Relaxed structures from a DFT study of an O vacancy near the interface of La-doped HfO2/SiO2 on Si(001)

They can include metastable forms and reference structures, such as a clean host or a free molecule. Learned potentials proposed many of the starting structures, and made any amorphous part.

A reaction's end (H5Hf29La4O127Si122, charge +1), relaxed in r2SCAN:
287
Lattice="10.8885 0 0 0 10.8885 0 -0.2157 0.2866 38.3443" pbc="T T T"
Si 7.349 1.446 0.152
Si 6.385 6.524 0.304
Si 3.562 9.419 0.298
Si 9.242 3.917 0.456
Si 1.665 6.96 0.518
Si 9.947 9.979 0.516
Si 0.676 0.909 0.601
Si 4.272 4.272 0.554
Si 5.539 2.574 1.515
Si 5.321 8.268 1.516
Si 7.997 5.46 1.681
Si 10.877 8.159 1.67
Si 8.25 0.044 1.802
Si 10.756 2.74 1.808
Si 2.503 10.888 1.76
Si 2.789 5.478 1.906
Si 4.029 1.374 2.938
Si 6.728 4.019 3.04
Si 9.424 6.831 2.98
Si 6.722 9.553 2.954
Si 1.302 4.102 3.089
Si 4.097 6.95 3.127
Si 9.441 1.45 3.242
Si 1.258 9.502 3.165
Si 5.357 10.906 4.344
Si 2.693 2.728 4.383
Si 5.409 5.467 4.396
Si 10.79 5.486 4.384
Si 8.078 8.196 4.353
Si 8.051 2.784 4.523
Si 2.665 8.203 4.497
Si 10.815 10.912 4.493
Si 4.007 4.129 5.746
Si 1.33 1.388 5.794
Si 6.675 1.375 5.783
Si 9.457 4.153 5.801
Si 1.265 6.824 5.781
Si 6.769 6.823 5.763
Si 9.416 9.545 5.769
Si 4.032 9.587 5.791
Si 5.34 2.769 7.131
Si 10.825 2.769 7.12
Si 2.637 5.464 7.119
Si 5.388 8.194 7.112
Si 10.8 8.209 7.127
Si 8.069 10.91 7.118
Si 8.114 5.503 7.168
Si 2.676 10.928 7.166
Si 3.998 1.425 8.52
Si 9.437 1.399 8.46
Si 1.284 4.123 8.491
Si 6.721 4.124 8.487
Si 4.005 6.84 8.465
Si 9.464 6.872 8.516
Si 1.284 9.563 8.497
Si 6.727 9.564 8.489
Si 10.824 0.08 9.832
Si 8.057 2.732 9.837
Si -0.054 5.505 9.842
Si 5.36 5.493 9.843
Si 2.649 8.184 9.847
Si 5.39 10.954 9.839
Si 2.613 2.766 9.865
Si 8.088 8.226 9.855
Si 9.453 4.108 11.12
Si 3.983 4.125 11.19
Si 1.308 6.825 11.247
Si 6.726 6.86 11.203
Si 4.021 9.591 11.154
Si 9.444 9.631 11.168
Si 1.264 1.429 11.258
Si 6.691 1.414 11.274
Si 8.092 5.417 12.471
Si 5.372 8.268 12.534
Si 10.813 8.277 12.486
Si 2.697 10.94 12.541
Si 5.25 2.772 12.618
Si 10.755 2.831 12.583
Si 2.66 5.415 12.622
Si 8.121 10.964 12.595
Si 9.47 6.824 13.728
Si 6.682 4.142 13.879
Si 4.038 6.872 13.867
Si 1.296 9.627 13.86
Si 6.742 9.611 13.936
Si 9.415 1.495 13.989
Si 3.89 1.417 14.079
Si 1.269 4.061 14.053
Si 0.305 0.462 15.087
Si 0.204 5.858 15.117
Si 7.914 7.91 15.059
Si 2.471 8.043 15.132
Si 5.626 5.774 15.188
Si 5.603 0.308 15.272
Si 7.756 2.618 15.292
Si 1.968 2.181 15.395
O 1.335 6.953 15.582
O 6.79 6.865 15.65
O 6.687 1.449 15.76
O 8.852 8.398 16.317
H 5.03 5.201 16.422
H -0.087 10.856 16.424
O 10.406 5.476 16.549
O 3.16 8.574 16.529
O 8.208 3.448 16.636
O 5.019 10.495 16.639
O 2.014 2.384 17.069
Si 3.762 9.807 17.362
O 2.597 10.849 17.685
Si 8.852 8.373 17.911
Si 8.095 4.009 18.14
Si 10.443 5.687 18.124
Si 1.885 1.288 18.283
O 7.187 5.351 18.297
O 9.376 9.805 18.396
O 9.812 7.166 18.547
O 7.367 8.039 18.454
O 0.333 0.885 18.612
O 9.553 4.468 18.704
O 1.021 5.665 18.789
O 4.291 9.245 18.81
O 7.473 2.838 19.041
O 5.14 6.748 19.035
Si 6.766 6.677 19.125
Si 10.235 10.752 19.39
O 2.57 1.723 19.686
Si 4.221 7.877 19.724
O 5.591 1.093 19.779
O 3.154 4.722 20.038
O 2.735 7.286 19.98
Si 1.993 5.838 20.059
Si 6.473 2.357 20.201
O 0.232 9.641 20.232
O 9.271 0.653 20.385
O 5.565 3.7 20.561
O 7.249 6.713 20.675
O 2.776 9.963 20.838
Hf 4.678 10.619 20.898
O 5.008 8.483 21.022
Si 4.232 4.397 21.202
O 0.591 3.172 21.267
O 1.062 5.731 21.416
La 9.902 7.474 21.391
Si 1.32 9.884 21.446
Hf 2.158 2.051 21.618
O 7.318 2.155 21.578
O 9.494 5.062 21.595
O 8.436 9.209 21.581
Hf 8.245 0.33 22.034
Si 0.052 4.484 21.997
O 4.828 5.697 21.96
O 6.266 10.44 22.126
O 0.992 0.426 22.179
O 3.922 0.921 22.3
O 3.484 3.475 22.279
La 7.285 4.695 22.32
Hf 6.72 8.368 22.271
O 0.982 8.702 22.451
O 7.727 6.838 23.121
O 9.484 0.688 23.488
O 0.019 4.182 23.583
O 2.603 6.976 23.72
O 10.193 7.379 23.679
O 2.018 1.989 23.893
Hf 4.431 6.383 23.864
O 5.296 8.125 23.867
Hf 4 1.493 24.204
O 7.557 9.236 24.162
Hf 0.387 0.858 24.291
O 5.765 2.275 24.308
O 6.02 4.978 24.307
Hf 1.064 7.99 24.424
Hf 8.605 7.516 24.874
O 1.345 10.104 24.97
O 4.318 10.651 25.118
O 0.758 6.121 25.421
Hf 10.73 4.378 25.542
Hf 6.032 9.436 25.462
O 8.984 5.565 25.628
O 10.628 2.164 25.778
Hf 6.118 3.598 25.75
O 4.125 5.979 25.83
O 9.734 8.696 26.045
O 6.97 7.696 26.288
O 2.082 8.051 26.31
O 7.857 2.948 26.4
H 1.458 1.672 26.493
Hf 2.861 9.882 26.565
O 2.268 1.152 26.69
Hf 2.287 6.048 26.743
O 1.55 4.126 26.814
O 4.573 8.659 26.753
O 7.066 10.418 26.966
O 6.421 5.111 27.242
Hf 5.341 6.846 27.327
Hf 9.316 2.096 27.523
O 9.978 4.16 27.629
Hf 8.376 5.446 27.61
O 9.873 11.064 27.737
Hf 8.922 9.179 27.803
Hf 3.676 2.101 27.899
O 4.241 10.976 27.979
O 8.921 7.17 28.238
O 3.743 5.923 28.282
O 1.035 6.215 28.402
O 1.814 9.702 28.396
Hf 6.336 0.291 28.708
O 0.066 2.214 28.848
Hf 0.905 4.135 28.898
O 7.768 1.831 29.012
O 2.725 3.329 29.107
O 5.238 2.098 29.236
Hf 0.449 0.247 29.309
O 5.743 7.23 29.272
O 10.341 9.234 29.35
O 7.634 9.729 29.419
O 8.086 4.742 29.551
Hf 1.033 7.876 29.569
O 2.36 0.913 29.726
O 3.077 7.944 29.92
Hf 3.298 10.006 29.995
Hf 4.094 6.119 30.22
O 5.304 10.119 30.163
Hf 6.799 3.311 30.273
O 5.176 4.432 30.567
O -0.087 4.536 30.719
O 2.212 5.322 30.707
Hf 6.503 8.515 30.687
O -0.162 7.126 30.922
O 8.122 7.452 30.893
Hf 9.139 5.779 31.067
O 1.396 9.391 31.111
O 10.652 0.554 31.218
La 3.633 2.312 31.268
O 6.191 1.993 31.757
O 1.189 2.793 31.801
O 5.093 7.345 31.754
Si 1.329 4.522 31.869
La 9.716 9.001 31.888
O 3.43 10.776 31.901
O 7.879 4.237 32.008
Si 0.028 1.739 32.289
O 9.466 2.357 32.51
O 7.237 9.463 32.518
O 2.899 4.215 32.712
O 9.319 6.561 33.029
Hf 2.259 9.631 33.047
O 0.622 5.161 33.166
Si 8.482 3.378 33.266
Si 4.58 7.369 33.313
O 3.034 7.838 33.272
Si 6.06 1.919 33.382
O 0.563 1.203 33.733
O 4.83 2.976 33.675
O 5.795 0.397 33.847
O 4.763 5.816 33.795
O 0.251 9.62 33.829
Si 3.977 4.389 33.9
Si 6.452 9.771 33.921
Si 10.183 5.612 33.987
O 7.374 2.536 34.076
O 5.413 8.518 34.105
O 9.292 4.283 34.303
O 3.017 10.562 34.611
Si 0.023 10.944 34.792
O 9.396 0.415 35.236
O 7.36 9.775 35.268
O 3.35 4.37 35.355
O 10.623 6.206 35.4
Si 2.594 0.302 36.022
O 2.707 1.923 36.015
O 0.978 10.85 36.092
O 0.963 4 36.314
Si 8.228 10.727 36.261
Si 2.497 3.476 36.391
Si 0.14 5.349 36.718
O 7.25 0.911 37.026
O 3.477 10.552 37.226
H 6.789 7.32 37.398
O 9.049 9.889 37.379
O 9.696 4.931 37.504
H 0.785 1.731 37.612
O 1.027 6.361 37.571
O 3.091 3.78 37.84
O 8.031 3.058 38.182
O 5.043 5.674 38.188
O 2.414 8.418 38.248

A reaction's end (H5Hf29La4O127Si122, charge +1), relaxed in HSE06:
287
Lattice="10.8885 0 0 0 10.8885 0 -0.2157 0.2866 38.3443" pbc="T T T"
Si 7.358 1.458 0.183
Si 6.394 6.531 0.326
Si 3.566 9.419 0.31
Si 9.252 3.921 0.475
Si 1.666 6.97 0.54
Si 0.68 0.907 0.634
Si 4.29 4.28 0.584
Si 9.95 9.987 0.553
Si 5.555 2.58 1.54
Si 5.323 8.273 1.531
Si 8.011 5.469 1.698
Si -0.002 8.169 1.697
Si 8.254 0.053 1.829
Si 10.76 2.743 1.831
Si 2.515 10.891 1.776
Si 2.795 5.483 1.922
Si 4.039 1.38 2.951
Si 9.433 6.838 2.997
Si 6.724 9.558 2.967
Si 6.742 4.028 3.056
Si 1.309 4.106 3.103
Si 4.101 6.958 3.14
Si 1.269 9.51 3.182
Si 9.447 1.457 3.264
Si 2.7 2.732 4.391
Si 5.417 5.474 4.402
Si 10.797 5.491 4.394
Si 8.083 8.203 4.361
Si 5.363 10.911 4.354
Si 8.058 2.792 4.539
Si 2.672 8.209 4.51
Si 10.825 10.92 4.504
Si 4.015 4.136 5.748
Si 1.339 1.395 5.8
Si 6.68 1.38 5.79
Si 9.466 4.161 5.81
Si 1.272 6.829 5.787
Si 6.776 6.83 5.767
Si 4.038 9.593 5.798
Si 9.423 9.551 5.772
Si 5.345 2.776 7.13
Si 10.832 2.775 7.121
Si 2.645 5.469 7.118
Si 5.395 8.2 7.112
Si 10.806 8.216 7.126
Si 8.076 10.916 7.118
Si 8.12 5.51 7.169
Si 2.683 10.934 7.168
Si 4.004 1.433 8.518
Si 9.443 1.405 8.456
Si 1.291 4.129 8.487
Si 6.727 4.13 8.482
Si 4.012 6.846 8.46
Si 9.47 6.88 8.512
Si 1.29 9.569 8.493
Si 6.733 9.57 8.484
Si 5.396 0.073 9.829
Si 10.83 0.087 9.821
Si 8.062 2.738 9.828
Si -0.047 5.513 9.832
Si 5.366 5.498 9.833
Si 2.655 8.19 9.837
Si 8.093 8.233 9.847
Si 2.617 2.773 9.858
Si 9.46 4.114 11.103
Si 4.027 9.599 11.137
Si 1.267 1.436 11.247
Si 3.99 4.131 11.176
Si 1.315 6.83 11.233
Si 6.732 6.865 11.189
Si 9.45 9.639 11.152
Si 6.696 1.421 11.262
Si 8.099 5.421 12.451
Si -0.071 8.284 12.463
Si 5.377 8.275 12.511
Si 2.702 10.946 12.521
Si 5.252 2.776 12.601
Si 10.759 2.84 12.565
Si 2.668 5.422 12.604
Si 8.129 10.973 12.574
Si 9.478 6.829 13.703
Si 4.04 6.884 13.844
Si 1.297 9.634 13.832
Si 6.685 4.149 13.853
Si 6.75 9.615 13.905
Si 9.417 1.507 13.966
Si 1.279 4.066 14.027
Si 3.892 1.421 14.058
Si 7.919 7.914 15.028
Si 0.31 0.473 15.052
Si 0.216 5.863 15.089
Si 2.472 8.057 15.108
Si 5.608 0.306 15.238
Si 5.629 5.784 15.155
Si 7.75 2.622 15.269
Si 1.969 2.186 15.37
O 1.343 6.96 15.547
O 6.795 6.87 15.608
O 6.687 1.448 15.719
O 8.854 8.395 16.289
H 5.037 5.214 16.391
H -0.082 10.872 16.39
O 10.42 5.47 16.515
O 3.152 8.602 16.499
O 8.174 3.444 16.625
O 5.037 10.484 16.599
O 1.994 2.385 17.041
Si 3.778 9.818 17.338
O 2.638 10.883 17.656
Si 8.867 8.354 17.88
Si 8.087 3.998 18.129
Si 10.45 5.676 18.09
Si 1.891 1.294 18.263
O 7.179 5.336 18.319
O 7.384 8.026 18.422
O 9.401 9.777 18.371
O 9.818 7.148 18.515
O 0.354 0.837 18.59
O 9.555 4.456 18.657
O 1.031 5.665 18.746
O 4.306 9.255 18.777
O 7.48 2.826 19.043
O 5.146 6.779 19.027
Si 6.763 6.688 19.105
Si 10.247 10.724 19.37
O 2.541 1.755 19.668
Si 4.227 7.913 19.706
O 5.582 1.087 19.838
O 3.21 4.779 19.946
O 2.737 7.317 19.935
Si 2.022 5.857 19.996
Si 6.476 2.354 20.204
O 0.215 9.612 20.247
O 9.271 0.638 20.339
O 5.575 3.699 20.532
O 7.231 6.738 20.658
O 2.763 10.015 20.767
O 4.993 8.51 21.027
Hf 4.658 10.646 20.986
Si 4.223 4.385 21.142
O 0.552 3.149 21.26
O 1.109 5.722 21.36
La 9.95 7.5 21.415
Si 1.337 9.86 21.432
O 9.541 5.109 21.503
Hf 2.112 2.016 21.615
O 7.319 2.168 21.588
O 8.445 9.204 21.57
Si 0.077 4.504 21.941
Hf 8.255 0.32 21.993
O 4.842 5.645 21.954
O 0.959 0.359 22.198
O 3.418 3.465 22.159
La 7.347 4.746 22.185
O 6.289 10.429 22.159
Hf 6.74 8.358 22.266
O 3.829 0.865 22.409
O 1.12 8.624 22.405
O 7.837 6.846 23.066
O 9.45 0.651 23.478
O 0.006 4.282 23.535
O 10.258 7.472 23.697
O 1.834 2.028 23.839
O 2.684 6.872 23.788
Hf 4.501 6.266 23.869
O 5.384 7.985 23.884
O 6.176 4.89 24.22
O 7.574 9.191 24.174
Hf 0.315 0.834 24.345
Hf 3.656 1.262 24.399
Hf 1.168 7.97 24.409
O 5.161 2.327 24.812
Hf 8.655 7.515 24.861
O 1.397 10.095 24.952
O 4.365 10.389 25.047
O 0.771 6.136 25.438
Hf 10.739 4.38 25.495
Hf 6.077 9.346 25.49
O 9.004 5.576 25.638
O 10.449 2.194 25.711
Hf 6.054 3.752 25.826
O 4.251 5.76 25.844
O 9.695 8.717 26.084
O 2.725 1.124 26.347
O 2.154 8.009 26.296
O 7.727 2.899 26.359
O 7.047 7.634 26.351
Hf 2.955 9.842 26.579
Hf 2.337 6.001 26.721
O 1.534 4.114 26.775
O 4.623 8.571 26.78
O 7.03 10.376 27.026
H 4.564 3.286 27.055
Hf 9.251 2.094 27.444
O 6.487 5.119 27.352
Hf 5.373 6.819 27.398
O 9.941 4.138 27.576
Hf 8.431 5.511 27.628
O 9.812 11.063 27.743
Hf 8.891 9.173 27.827
Hf 3.498 1.948 28.025
O 4.257 10.833 28.077
O 3.761 5.939 28.288
O 9.022 7.183 28.324
O 1.088 6.183 28.395
O 1.783 9.721 28.371
Hf 6.316 0.255 28.787
O 0.011 2.192 28.794
Hf 0.835 4.099 28.831
O 7.705 1.845 28.992
O 2.636 3.354 29.158
Hf 0.4 0.239 29.279
O 5.165 2.025 29.272
O 5.778 7.233 29.316
O 10.337 9.255 29.371
Hf 1.041 7.877 29.539
O 7.632 9.723 29.487
O 2.369 0.939 29.593
O 8.143 4.736 29.553
O 3.093 7.967 29.857
Hf 3.294 10.003 29.993
Hf 4.095 6.136 30.242
Hf 6.8 3.325 30.258
O 5.299 10.092 30.269
O 5.177 4.433 30.546
O -0.005 4.566 30.693
Hf 6.514 8.505 30.754
O 2.291 5.451 30.871
O -0.149 7.144 30.905
O 8.133 7.438 30.942
Hf 9.177 5.786 31.065
O 1.428 9.381 31.092
O 10.695 0.562 31.218
La 3.646 2.341 31.299
O 6.198 2.014 31.751
O 1.208 2.8 31.795
O 5.072 7.348 31.782
Si 1.362 4.536 31.884
La 9.739 8.988 31.888
O 3.352 10.875 31.871
O 7.891 4.242 31.993
Si 0.049 1.753 32.286
O 9.492 2.386 32.481
O 7.286 9.451 32.567
O 2.895 4.152 32.774
O 9.36 6.569 33.03
Hf 2.251 9.685 33.051
Si 8.497 3.385 33.247
O 0.618 5.133 33.176
Si 4.567 7.388 33.343
O 3.043 7.908 33.304
Si 6.085 1.922 33.374
O 0.549 1.22 33.741
O 4.869 2.988 33.684
O 5.822 0.396 33.829
O 4.728 5.831 33.813
O 0.256 9.645 33.823
Si 3.99 4.38 33.932
Si 6.477 9.772 33.95
Si 10.193 5.606 33.997
O 7.407 2.522 34.056
O 5.435 8.521 34.118
O 9.281 4.292 34.298
O 3.02 10.605 34.612
Si 0.02 10.959 34.8
O 9.397 0.407 35.259
O 7.351 9.79 35.314
O 3.4 4.353 35.399
O 10.631 6.193 35.411
Si 2.595 0.31 36.036
O 2.71 1.927 36.059
O 0.981 10.859 36.091
O 0.997 4.02 36.345
Si 8.234 10.737 36.297
Si 2.522 3.48 36.429
Si 0.15 5.355 36.738
O 7.261 0.924 37.059
O 3.471 10.541 37.231
H 6.794 7.327 37.418
O 9.055 9.903 37.414
O 9.713 4.919 37.52
H 0.777 1.717 37.639
O 1.008 6.387 37.592
O 3.111 3.78 37.877
O 8.031 3.071 38.211
O 5.058 5.679 38.218
O 2.419 8.419 38.272

A reaction's end (H5Hf29La4O127Si122, charge +1), relaxed in HSE06:
287
Lattice="10.8885 0 0 0 10.8885 0 -0.2157 0.2866 38.3443" pbc="T T T"
Si 7.354 1.444 0.165
Si 6.389 6.529 0.323
Si 3.555 9.412 0.306
Si 9.244 3.916 0.452
Si 1.656 6.961 0.537
Si 9.94 9.974 0.542
Si 0.67 0.896 0.623
Si 4.286 4.271 0.565
Si 5.547 2.572 1.529
Si 5.313 8.267 1.529
Si 8.006 5.461 1.688
Si -0.01 8.162 1.696
Si 8.246 0.045 1.819
Si 10.751 2.738 1.814
Si 2.503 10.884 1.772
Si 2.788 5.471 1.911
Si 4.029 1.375 2.946
Si 6.733 4.022 3.048
Si 9.423 6.832 2.995
Si 6.714 9.554 2.964
Si 1.299 4.099 3.095
Si 4.09 6.948 3.135
Si 1.259 9.506 3.181
Si 9.438 1.454 3.252
Si 2.69 2.729 4.389
Si 5.409 5.468 4.399
Si 10.789 5.486 4.391
Si 8.073 8.199 4.359
Si 5.353 10.909 4.352
Si 8.05 2.787 4.533
Si 2.663 8.202 4.507
Si 10.814 10.919 4.501
Si 4.005 4.133 5.748
Si 1.328 1.393 5.801
Si 6.671 1.379 5.789
Si 9.456 4.157 5.808
Si 1.262 6.825 5.788
Si 6.765 6.827 5.767
Si 4.028 9.59 5.797
Si 9.412 9.55 5.773
Si 5.336 2.775 7.133
Si 10.822 2.775 7.124
Si 2.635 5.468 7.121
Si 5.385 8.198 7.115
Si 10.796 8.214 7.128
Si 8.065 10.916 7.122
Si 8.111 5.508 7.17
Si 2.673 10.932 7.17
Si 3.993 1.432 8.521
Si 9.431 1.407 8.462
Si 1.28 4.129 8.493
Si 6.717 4.13 8.487
Si 4.001 6.847 8.467
Si 9.459 6.879 8.517
Si 1.28 9.568 8.498
Si 6.721 9.571 8.49
Si 5.385 0.075 9.838
Si 10.82 0.089 9.826
Si 8.052 2.741 9.839
Si 5.355 5.498 9.839
Si 10.832 5.514 9.841
Si 2.645 8.192 9.848
Si 2.607 2.772 9.865
Si 8.082 8.234 9.852
Si 9.451 4.119 11.118
Si 3.978 4.132 11.185
Si 1.304 6.833 11.247
Si 6.719 6.867 11.195
Si 4.014 9.604 11.152
Si 9.438 9.643 11.157
Si 1.255 1.437 11.255
Si 6.683 1.425 11.274
Si 8.087 5.429 12.464
Si 5.367 8.277 12.521
Si 10.806 8.292 12.473
Si 2.687 10.953 12.539
Si 5.238 2.781 12.618
Si 10.752 2.84 12.58
Si 2.658 5.421 12.619
Si 8.12 10.976 12.584
Si 9.463 6.844 13.715
Si 6.674 4.157 13.868
Si 4.03 6.887 13.856
Si 1.28 9.642 13.851
Si 6.741 9.619 13.914
Si 9.407 1.509 13.982
Si 1.27 4.063 14.048
Si 3.872 1.429 14.082
Si 0.294 0.478 15.085
Si 0.198 5.866 15.088
Si 7.914 7.931 15.056
Si 2.455 8.055 15.118
Si 5.593 0.308 15.246
Si 5.624 5.796 15.171
Si 7.735 2.624 15.28
Si 1.951 2.19 15.42
O 6.789 6.883 15.629
O 1.326 6.958 15.559
O 6.673 1.449 15.727
O 8.841 8.425 16.322
H 5.03 5.226 16.407
H 10.78 10.879 16.422
O 10.379 5.471 16.503
O 3.137 8.601 16.507
O 8.153 3.438 16.643
O 5.026 10.479 16.605
O 1.968 2.388 17.098
Si 3.76 9.824 17.34
O 2.621 10.891 17.649
Si 8.87 8.354 17.913
Si 8.065 4.003 18.142
Si 10.434 5.663 18.078
Si 1.891 1.282 18.314
O 7.169 5.351 18.318
O 9.812 7.13 18.527
O 7.384 8.035 18.454
O 9.439 9.744 18.456
O 0.368 0.805 18.667
O 9.543 4.447 18.661
O 1.031 5.645 18.695
O 4.261 9.279 18.792
O 5.129 6.799 19.013
O 7.439 2.851 19.065
Si 6.745 6.693 19.113
Si 10.267 10.7 19.463
O 2.564 1.7 19.727
Si 4.207 7.927 19.702
O 5.541 1.127 19.865
O 3.188 4.762 19.93
O 2.72 7.313 19.917
Si 2.008 5.852 19.952
Si 6.454 2.376 20.241
O 9.283 0.628 20.411
O 0.222 9.6 20.381
O 5.563 3.735 20.607
O 7.193 6.727 20.672
O 2.759 9.952 20.912
O 4.983 8.526 21.012
Hf 4.631 10.68 21.023
Si 4.184 4.428 21.159
O 0.554 3.145 21.263
O 1.078 5.737 21.31
La 9.914 7.489 21.422
O 9.499 5.088 21.514
O 7.325 2.17 21.601
O 8.425 9.205 21.594
Si 1.335 9.844 21.586
Hf 2.13 2.031 21.677
Si 0.059 4.511 21.901
O 4.705 5.74 21.954
Hf 8.249 0.327 22.056
O 3.389 3.526 22.199
Hf 6.695 8.364 22.242
O 6.268 10.437 22.162
O 0.983 0.384 22.292
La 7.285 4.732 22.252
O 3.849 0.928 22.444
O 1.085 8.647 22.61
O 7.757 6.845 23.065
O 9.48 0.666 23.522
O 0.053 4.35 23.506
O 10.171 7.353 23.678
O 1.92 2.08 23.89
Hf 4.419 6.3 23.901
O 5.303 8.02 23.854
O 6.041 4.975 24.216
O 7.537 9.196 24.155
Hf 0.362 0.901 24.376
Hf 3.843 1.45 24.445
O 5.579 2.298 24.426
O 2.554 6.864 24.354
Hf 0.871 8.076 24.645
Hf 8.555 7.486 24.833
O 1.323 10.136 25.062
O 4.371 10.516 25.061
Hf 10.589 4.445 25.418
Hf 6.034 9.385 25.459
O 8.827 5.51 25.551
O 10.471 2.286 25.698
O 0.515 6.216 25.665
Hf 6.045 3.652 25.779
O 4.287 5.726 25.86
O 9.805 8.682 25.944
H 2.027 3.301 26.21
O 2.691 1.186 26.347
O 7.006 7.677 26.299
O 7.771 2.954 26.448
O 1.591 4.114 26.499
Hf 2.362 6.162 26.541
O 1.936 8.126 26.554
Hf 2.935 9.92 26.573
O 4.537 8.538 26.658
O 7.082 10.358 26.977
O 6.468 5.106 27.323
Hf 5.383 6.808 27.34
Hf 9.315 2.144 27.477
O 10.034 4.209 27.57
Hf 8.417 5.47 27.601
O 9.88 0.216 27.666
Hf 8.942 9.214 27.731
Hf 3.725 1.993 27.871
O 4.312 10.846 28.025
O 3.713 6.012 28.216
O 8.986 7.21 28.16
O 1.112 6.132 28.317
O 1.845 9.822 28.404
Hf 6.379 0.253 28.744
O 0.064 2.246 28.81
O 2.712 3.339 28.876
Hf 0.922 4.178 28.92
O 7.791 1.814 29.021
Hf 0.464 0.301 29.276
O 5.263 2.031 29.271
O 5.759 7.217 29.276
O 10.373 9.283 29.265
Hf 1.064 7.898 29.364
O 7.678 9.684 29.408
O 8.166 4.734 29.523
O 2.412 0.964 29.687
O 3.062 7.946 29.873
Hf 3.312 10.02 30.004
Hf 6.83 3.311 30.231
Hf 4.098 6.126 30.158
O 5.343 10.087 30.212
O 5.194 4.434 30.476
O 2.267 5.169 30.642
O -0.031 4.499 30.733
O -0.111 7.114 30.732
Hf 6.54 8.493 30.709
O 8.167 7.432 30.879
Hf 9.203 5.779 31.031
O 1.416 9.382 31.069
O 10.689 0.563 31.201
La 3.679 2.359 31.216
O 6.209 2.036 31.741
O 5.091 7.317 31.733
O 1.244 2.762 31.827
La 9.814 8.976 31.792
Si 1.387 4.479 31.874
O 3.412 10.827 31.886
O 7.911 4.252 31.966
Si 0.052 1.731 32.29
O 9.502 2.38 32.478
O 7.305 9.441 32.518
O 2.953 4.224 32.701
O 9.452 6.592 32.966
Hf 2.271 9.655 33.03
Si 8.512 3.4 33.224
O 0.695 5.154 33.157
Si 4.594 7.372 33.298
O 3.06 7.868 33.256
Si 6.097 1.935 33.362
O 0.545 1.193 33.74
O 4.866 2.982 33.674
O 5.861 0.402 33.803
O 4.771 5.829 33.812
O 0.261 9.617 33.794
Si 4.01 4.388 33.907
Si 6.501 9.769 33.903
O 7.412 2.562 34.043
Si 10.252 5.622 33.958
O 5.446 8.525 34.06
O 9.321 4.32 34.245
O 3.017 10.569 34.608
Si 0.019 10.919 34.785
O 9.399 0.378 35.247
O 3.365 4.344 35.349
O 7.353 9.771 35.284
O 10.659 6.194 35.388
Si 2.587 0.29 36.023
O 2.694 1.911 36.036
O 0.976 10.826 36.08
O 0.988 4.009 36.34
Si 8.23 10.713 36.279
Si 2.515 3.468 36.4
Si 0.144 5.348 36.723
O 7.261 0.907 37.042
O 3.462 10.537 37.229
H 6.788 7.33 37.417
O 9.043 9.882 37.406
O 9.696 4.914 37.489
H 0.772 1.699 37.626
O 0.99 6.377 37.593
O 3.128 3.776 37.837
O 8.023 3.061 38.194
O 5.056 5.676 38.211
O 2.408 8.412 38.267
